Relaxed structures: Pnma MoO3(100) on F-43m ZnS(110)

3 cells of MoO3(100) on 2 of ZnS(110), with [001] along [1-10]; the film is strained by −2.7% and −2.9% in the plane and +3.8% along its normal. The learned potential PET-MAD placed the film on the substrate, for up to three pairs of terminations. DFT then relaxed up to 6 Å on each side of the interface, with the rest of the substrate held and the rest of the film rigid, and the same atoms of each slab alone.

The strained slab of Pnma MoO3(100) alone (18 Mo and 54 O atoms), relaxed in r2SCAN+rVV10:
72
Lattice="3.7975 0 0 0 10.7409 0 0 0 34.56" pbc="T T F"
O 3.778 2.389 7.051
O 3.778 5.969 7.051
O 3.778 9.549 7.051
Mo 3.668 2.39 8.713
Mo 3.668 5.97 8.713
Mo 3.668 9.55 8.713
O 1.929 2.39 8.986
O 1.929 5.971 8.986
O 1.929 9.551 8.986
O 0.14 0.6 9.313
O 0.14 4.181 9.313
O 0.14 7.761 9.313
O 0.068 2.386 11.202
O 0.068 5.966 11.202
O 0.068 9.547 11.202
O 2.076 0.597 11.522
O 2.077 4.177 11.522
O 2.077 7.757 11.522
Mo 0.342 0.596 11.797
Mo 0.342 4.176 11.797
Mo 0.342 7.756 11.797
O 0.229 0.596 13.463
O 0.229 4.176 13.463
O 0.229 7.756 13.463
O 2.124 2.39 14.127
O 2.124 5.971 14.127
O 2.124 9.551 14.127
Mo 2.235 2.367 15.796
Mo 2.235 5.947 15.796
Mo 2.235 9.527 15.796
O 0.169 2.321 16.071
O 0.169 5.901 16.071
O 0.169 9.481 16.071
O 1.968 0.559 16.393
O 1.968 4.139 16.393
O 1.968 7.72 16.393
O 2.034 2.351 18.259
O 2.034 5.931 18.259
O 2.034 9.512 18.259
O 0.033 0.58 18.584
O 0.033 4.161 18.584
O 0.033 7.741 18.584
Mo 1.766 0.551 18.857
Mo 1.766 4.131 18.857
Mo 1.766 7.712 18.857
O 1.875 0.538 20.527
O 1.875 4.119 20.527
O 1.875 7.699 20.527
O 3.778 2.333 21.197
O 3.778 5.914 21.197
O 3.778 9.494 21.197
Mo 3.669 2.335 22.864
Mo 3.669 5.915 22.864
Mo 3.669 9.495 22.864
O 1.936 2.334 23.144
O 1.936 5.915 23.144
O 1.936 9.495 23.144
O 0.139 0.545 23.455
O 0.139 4.125 23.455
O 0.139 7.705 23.455
O 0.075 2.335 25.341
O 0.075 5.916 25.341
O 0.075 9.496 25.341
O 2.073 0.544 25.68
O 2.073 4.124 25.68
O 2.073 7.705 25.68
Mo 0.333 0.548 25.948
Mo 0.333 4.129 25.948
Mo 0.333 7.709 25.948
O 0.22 0.547 27.61
O 0.22 4.128 27.61
O 0.22 7.708 27.61
